Relaxed structures: amorphous Si55Al27Y18 oxynitride with 20% N

A learned potential made each cell by melting and quenching, and set its density. DFT then relaxed only the atoms.

A cell of the glass (Al8N10O40Si17Y6), relaxed in r2SCAN:
81
Lattice="10.1668 0 0 0 10.1668 0 0 0 10.1668" pbc="T T T"
O 2.351 3.311 0.083
O 9.918 4.311 0.22
Si 5.39 4.869 0.351
Al 5.518 1.802 0.834
Si 2.496 1.879 0.815
O 7.205 2.277 1.319
O 8.684 6.957 1.307
Y 1.705 5.53 1.395
Y 5.452 8.746 1.416
N 8.308 9.797 1.467
O 3.91 1.752 1.656
Y 8.466 4.114 1.764
O 1.364 1.624 1.904
O 5.779 4.96 1.978
O 5.925 0.618 2.338
Si 8.324 8.221 2.295
Si 7.769 1.088 2.421
O 9.106 2.22 2.749
O 1.892 7.303 2.679
O 4.358 6.999 2.809
O 3.717 9.389 2.754
O 0.04 5.074 2.9
O 6.844 7.877 2.881
Si 4.8 5.492 3.204
Al 4.311 0.833 3.287
O 3.444 4.521 3.332
Al 0.579 1.855 3.435
Si 3.088 8.008 3.464
O 9.186 8.401 3.669
O 3.239 1.917 4.137
N 7.755 0.599 4.157
O 0.333 0.443 4.467
Si 0.436 4.978 4.461
Si 2.942 3.416 4.558
O 5.644 5.512 4.563
Si 9.109 9.791 4.6
N 1.192 3.361 4.666
O 6.214 2.871 4.861
O 5.17 0.448 4.979
N 3.159 8.251 5.148
Si 6.578 1.326 5.214
O 1.41 5.989 5.224
O 9.305 4.673 5.401
Y 7.236 7.2 5.384
O 3.71 3.932 5.9
Al 5.58 4.227 5.853
Al 4.482 9.256 6.014
O 8.911 9.128 6.067
Al 0.056 3.432 6.289
Al 2.251 7.115 6.258
O 5.895 8.314 6.283
O 6.887 5.441 6.725
O 7.04 1.386 6.787
O 9.631 1.855 6.752
O 1.041 7.911 7.373
Y 0.145 9.985 7.438
O 3.791 10.008 7.512
O 5.491 3.79 7.666
O 3.263 6.437 7.654
Si 8.261 1.879 7.752
O 0.777 4.064 7.811
Si 6.879 4.582 8.114
N 8.282 3.563 8.202
Y 3.341 4.081 8.42
N 9.279 6.204 8.617
Si 9.668 4.525 8.792
Si 0.384 7.312 8.786
N 8.644 0.702 8.859
Si 3.897 10.021 9.108
Si 3.225 6.928 9.252
O 9.84 8.733 9.347
O 3.897 8.421 9.627
O 2.628 0.725 9.735
N 6.8 5.36 9.677
O 7.275 8.401 9.7
N 1.625 6.805 9.758
Al 7.975 6.773 9.818
O 5.229 0.383 9.899
Si 8.441 9.584 9.889
O 5.123 3.315 10.138
N 3.983 5.694 10.123

A cell of the glass (Al9N10O40Si17Y5), relaxed in r2SCAN:
81
Lattice="10.131 0 0 0 10.131 0 0 0 10.131" pbc="T T T"
N 5.761 6.39 0.043
O 9.207 6.302 0.432
Si 7.06 9.699 0.505
O 7.295 4.044 0.56
Al 1.363 4.369 0.719
Si 9.681 7.793 0.707
O 7.076 1.178 0.827
O 9.912 3.772 1.018
N 8.503 9.025 1.031
O 5.628 9.135 1.116
O 2.489 2.99 1.305
O 1.734 5.89 1.331
Al 8.608 5.05 1.602
Si 5.791 6.248 1.705
O 5.043 4.831 2.334
N 0.258 7.985 2.305
Y 6.345 2.883 2.401
N 7.271 6.402 2.507
O 4.605 7.112 2.539
Si 9.215 9.214 2.607
O 4.311 1.754 2.74
Si 1.084 6.515 2.693
O 9.599 0.628 2.77
Si 2.943 2.628 2.903
O 8.18 3.84 3.134
O 10.001 5.49 3.16
Y 4.863 9.593 3.285
Si 3.971 5.763 3.422
O 3.222 4.054 3.722
N 2.412 6.489 3.742
O 8.056 8.823 3.709
O 1.836 1.987 3.911
Si 7.345 7.352 3.905
O 2.97 9.42 4.179
Y 9.456 2.038 4.299
Al 8.745 5.068 4.349
O 7.03 1.725 4.375
O 5.885 7.961 4.597
Al 2.355 7.913 4.786
O 8.021 6.469 5.05
N 4.627 5.68 5.094
O 0.739 8.168 5.259
O 4.946 0.477 5.382
Al 3.339 4.406 5.516
Y 2.688 0.864 5.704
O 9.054 3.999 5.704
Si 6.356 1.202 5.801
Si 5.124 7.119 5.847
N 10.098 0.645 6.078
O 3.517 7.783 6.301
O 3.636 2.886 6.361
O 1.942 4.778 6.421
Si 0.149 9.059 6.432
N 7.434 0.295 6.74
O 6.023 2.429 6.842
O 6.03 7.529 7.107
O 9.054 8.315 7.162
Si 8.889 1.059 7.277
Si 8.781 4.186 7.348
Al 7.361 8.712 7.409
N 1.6 9.265 7.554
Si 4.704 2.848 7.659
N 8.858 2.603 7.939
O 7.493 4.964 7.879
Si 1.482 5.101 7.899
Si 2.761 7.977 7.856
O 10.027 5.075 7.959
O 2.128 6.546 8.273
O 4.986 4.148 8.536
O 9.412 0.29 8.72
O 3.908 1.811 8.655
O 3.843 8.47 8.903
Si 0.808 9.841 9.018
O 1.923 3.98 9.149
O 6.767 9.055 9.116
Al 6.421 4.935 9.253
O 1.443 1.023 9.743
Al 2.613 2.313 9.678
Al 5.317 8.057 9.695
O 0.651 8.471 9.834
Y 8.893 2.206 10.117

A cell of the glass (Al8N10O40Si17Y6), relaxed in r2SCAN:
81
Lattice="10.1668 0 0 0 10.1668 0 0 0 10.1668" pbc="T T T"
O 3.724 3.634 0.327
Y 3.588 8.311 0.296
O 9.599 5.573 0.357
Si 5.166 4.132 0.914
Si 6.776 8.701 1.06
O 0.373 1.276 1.157
O 5.408 7.888 1.186
Si 7.066 1.64 1.432
O 5.912 2.799 1.442
Y 0.91 6.65 1.692
N 6.484 0.056 1.809
Y 1.94 2.688 1.784
O 7.878 7.9 1.999
O 2.108 8.464 2.001
O 4.952 5.145 2.184
O 8.172 2.134 2.536
O 2.339 5.153 2.514
O 9.616 9.664 2.833
O 3.936 10.018 2.75
Al 9.919 1.229 3.001
Si 8.878 8.34 3.208
Si 2.41 9.553 3.194
Si 5.496 10.049 3.219
O 1.654 0.807 3.313
O 3.815 3.18 3.337
Si 3.745 4.886 3.27
O 0.501 3.064 3.386
O 9.831 7.047 3.519
N 5.926 1.237 4.087
O 5.64 8.708 4.185
Al 7.533 2.295 4.251
Si 4.943 2.548 4.403
O 2.32 8.714 4.576
O 8.983 1.406 4.748
O 8.172 8.646 4.693
Si 0.465 3.593 4.942
N 4.058 5.446 4.879
N 6.247 3.53 4.968
O 1.395 5.024 5.21
O 9.199 4.259 5.275
Si 6.71 8.217 5.28
O 6.876 6.615 5.421
Al 5.832 5.218 5.519
O 4.016 2.243 5.705
Y 9.637 6.321 5.771
O 1.12 2.521 5.951
Si 2.784 5.549 6.029
Si 1.859 8.664 6.147
O 0.216 8.563 6.246
Y 8.987 0.122 6.496
Al 2.532 1.701 6.473
N 2.343 7.106 6.732
O 6.71 8.964 6.743
N 2.472 10.059 6.903
Y 5.594 2.686 7.287
O 5.946 4.887 7.312
O 7.488 1.725 7.519
N 2.843 4.847 7.626
N 3.362 1.985 8.197
N 0.222 5.882 8.153
Si 1.938 6.232 8.205
Si 3.134 0.308 8.427
Al 6.011 8.715 8.376
N 9.721 0.713 8.54
Si 6.257 5.861 8.616
O 7.764 6.448 8.564
O 5.254 7.129 8.551
Si 8.565 1.875 8.8
O 8.971 3.485 8.832
O 4.557 9.683 8.774
Al 2.813 3.56 8.935
Si 10.076 4.559 9.287
Al 9.257 6.989 9.357
O 2.32 6.705 9.72
O 7.192 8.881 9.665
O 2.212 10.022 9.709
O 1.254 3.764 9.798
O 5.989 4.843 9.873
Al 0.37 10.137 10.014
O 7.624 1.658 10.106
O 10.078 8.333 10.135

A cell of the glass (Al8N10O40Si17Y6), relaxed in r2SCAN:
81
Lattice="10.1668 0 0 0 10.1668 0 0 0 10.1668" pbc="T T T"
O 8.679 7.98 0.006
N 1.887 3.423 0.203
Y 4.844 5.329 0.172
Y 2.077 1.136 0.339
N 1.004 7.119 0.284
O 3.784 7.453 0.764
Al 4.614 8.997 0.856
O 8.475 0.422 1.02
Si 9.185 1.833 0.951
Y 8.959 5.918 1.03
O 6.348 8.997 0.983
O 5.413 3.411 1.062
O 8.06 2.997 1.306
Si 2.337 6.941 1.285
O 2.869 5.393 1.57
Si 1.771 4.099 1.742
O 6.543 5.834 1.664
O 0.333 1.835 1.912
Si 6.559 2.797 2.009
O 0.428 4.981 2.116
Al 7.334 9.967 2.134
O 3.769 9.643 2.3
O 6.346 1.257 2.56
O 2.092 7.599 2.814
O 2.076 3.22 3.042
O 9.081 6.928 2.967
Si 6.339 5.342 3.193
O 6.725 3.793 3.334
Si 3.147 8.688 3.484
Al 0.481 2.35 3.737
N 7.649 9.224 3.834
O 4.746 5.357 3.964
O 9.121 1.565 4.129
Si 8.131 7.623 4.089
O 4.537 7.996 4.063
Y 0.674 6.052 4.23
O 4.351 2.242 4.292
N 6.815 6.535 4.323
Y 5.133 0.467 4.504
O 2.673 9.658 4.627
O 0.296 4.043 4.807
Al 4.397 3.788 4.93
Si 5.217 6.759 4.878
Al 8.376 0.345 5.021
O 1.303 1.686 5.292
O 9.21 7.312 5.397
O 2.25 6.895 5.605
O 6.931 0.811 5.982
Al 1.316 3.254 5.972
O 2.988 4.089 5.99
O 5.705 3.94 6.056
O 9.31 9.632 6.317
Y 1.414 9.98 6.437
N 4.911 6.778 6.532
Si 3.187 7.156 6.933
Si 9.032 8.077 6.903
O 4.853 0.592 7.29
Si 6.45 0.926 7.549
N 7.539 7.698 7.52
N 3.094 8.719 7.47
Si 5.786 3.784 7.616
N 1.345 3.559 7.744
Si 2.856 4.334 7.656
Si 6.191 6.772 7.741
N 0.148 7.829 8.024
O 6.589 2.474 8.074
N 2.721 5.961 8.141
O 2.372 0.934 8.195
Si 3.648 10.08 8.206
O 4.269 3.78 8.329
O 6.384 5.164 8.3
Al 0.995 6.301 8.737
O 7.063 10.145 8.653
O 5.718 7.368 9.208
Si 0.613 3.539 9.263
O 9.992 5.003 9.304
Al 7.123 8.586 9.443
O 9.763 2.294 9.624
Si 0.066 8.39 9.707
O 4.026 10.103 9.808
O 0.673 9.796 10.074

A cell of the glass (Al9N10O40Si17Y5), relaxed in r2SCAN:
81
Lattice="10.131 0 0 0 10.131 0 0 0 10.131" pbc="T T T"
O 8.759 4.993 0.029
O 8.725 7.769 0.127
Al 10.042 6.487 0.549
Si 8.09 3.577 0.652
O 1.129 8.066 0.691
Al 8.095 0.656 1.022
O 6.358 0.816 1.049
Si 2.179 4.299 1.131
O 0.98 5.334 1.221
Y 5.416 5.72 1.225
O 2.841 10.105 1.312
N 8.93 2.303 1.427
O 6.847 4.008 1.578
O 6.441 7.759 1.758
Al 8.142 7.926 1.834
O 1.575 2.926 1.876
Si 2.041 8.729 1.888
O 3.397 4.984 1.97
O 3.34 7.82 2.276
Y 5.252 9.491 2.331
O 8.609 9.588 2.273
O 9.249 6.669 2.408
Si 0.101 2.707 2.517
O 9.641 4.145 3.098
O 1.135 9.171 3.106
O 5.127 6 3.335
Al 3.294 6.318 3.341
Y 7.461 2.68 3.552
Si 9.982 5.694 3.612
Al 9.792 9.879 3.645
N 9.926 1.604 3.803
O 6.239 0.946 3.861
N 1.429 6.127 4.017
O 5.597 8.919 4.847
N 6.887 4.204 4.909
Al 5.438 5.236 4.874
O 9.154 5.717 5.027
N 3.469 7.188 5.039
O 3.951 0.751 5.127
O 3.921 4.356 5.1
O 9.252 9.094 5.135
Si 5.526 0.437 5.248
O 1.541 3.093 5.287
Si 0.246 2.087 5.43
Si 1.94 6.776 5.516
O 9.088 3.076 5.832
Si 8.25 4.559 5.796
Si 4.746 7.891 5.844
Si 2.695 3.955 5.999
O 5.764 6.554 6.141
N 0.709 0.725 6.352
O 1.239 8.014 6.358
Si 0.114 9.267 6.393
O 6.147 0.948 6.643
O 2.02 5.384 6.667
Y 2.948 0.6 6.962
O 3.154 3.038 7.28
N 4.387 8.682 7.27
N 7.938 5.131 7.406
Al 6.712 6.498 7.667
O 7.439 8.061 7.92
O 9.886 8.867 8.032
O 0.209 3.953 8.236
Al 1.537 5.127 8.492
Si 8.835 4.32 8.552
Si 4.331 7.791 8.688
Y 6.213 1.46 8.752
Si 3.743 3.081 8.881
O 2.897 7.027 8.855
Si 8.486 8.707 8.898
O 2.112 9.627 8.88
O 5.291 3.498 8.952
O 0.475 6.473 8.952
O 5.483 6.629 9.008
Al 1.396 8.007 8.968
N 3.868 1.384 9.128
O 7.938 3.016 9.212
O 8.15 0.055 9.476
N 2.637 4.103 9.638
Si 3.3 0.017 9.864
O 4.464 8.947 9.918

A cell of the glass (Al8N10O40Si17Y6), relaxed in r2SCAN:
81
Lattice="10.1668 0 0 0 10.1668 0 0 0 10.1668" pbc="T T T"
O 6.366 6.018 0.163
O 9.34 10.07 0.176
O 5.719 8.737 0.376
Y 4.325 5.245 0.531
Si 7.976 5.689 0.454
O 0.623 7.196 0.722
O 3.66 7.191 0.947
O 9.565 2.29 1.012
Si 2.399 0.903 1.176
O 3.593 9.954 1.154
Si 4.451 8.492 1.386
Si 9.611 0.755 1.493
O 1.193 4.669 1.943
O 5.831 1.661 1.973
O 1 0.376 2.081
N 8.498 5.767 2.063
Al 0.213 6.185 2.084
N 2.868 2.24 2.184
O 4.862 4.088 2.179
O 8.551 0.523 2.649
Si 4.54 2.585 2.586
Si 1.779 3.512 2.899
N 4.928 8.482 3.025
O 0.492 7.125 3.532
Al 6.726 2.028 3.613
Si 7.861 5.268 3.609
N 0.644 2.588 3.794
N 7.83 3.487 3.788
Al 1.159 0.733 3.933
O 2.779 4.316 3.935
O 4.926 2.2 4.162
O 2.988 7.052 4.173
Si 6.124 7.813 4.176
O 7.529 8.557 4.168
N 6.525 6.141 4.303
Si 3.716 8.501 4.256
Al 8.397 9.998 4.257
O 2.739 9.894 4.368
Si 9.431 3.451 4.516
N 9.278 5.243 4.745
Si 2.785 5.603 4.914
O 10.064 10.105 4.854
O 7.297 1.023 4.97
Si 0.19 6.607 5.017
N 4.948 8.385 5.486
N 1.42 5.747 5.923
O 9.487 2.873 6.042
O 9.915 7.793 6.042
Y 3.837 1.098 6.129
O 3.88 5.419 6.091
Y 6.012 5.484 6.403
Al 0.234 9.449 6.553
Y 7.603 2.151 6.899
O 1.617 0.38 6.951
O 5.19 2.856 7.058
O 7.591 4.328 7.211
Si 4.686 8.366 7.211
Y 9.686 4.756 7.295
O 9.157 0.323 7.462
Al 2.557 6.083 7.478
O 2.753 2.535 7.586
O 3.259 7.696 7.582
O 4.767 9.962 7.678
O 5.854 7.356 7.843
Al 1.384 1.602 8.248
Si 4.083 3.259 8.223
O 3.633 4.834 8.526
O 0.971 6.103 8.51
O 0.043 8.599 8.532
O 10.145 2.754 8.607
Si 8.939 9.633 8.836
O 7.375 9.312 8.875
O 7.676 1.909 9.239
Si 0.058 7.159 9.404
Al 6.775 7.671 9.389
N 8.538 6.845 9.473
O 4.595 2.649 9.624
Si 8.959 2.782 9.764
O 1.844 1.152 9.879
O 8.511 4.302 9.905
Y 5.835 0.784 9.957
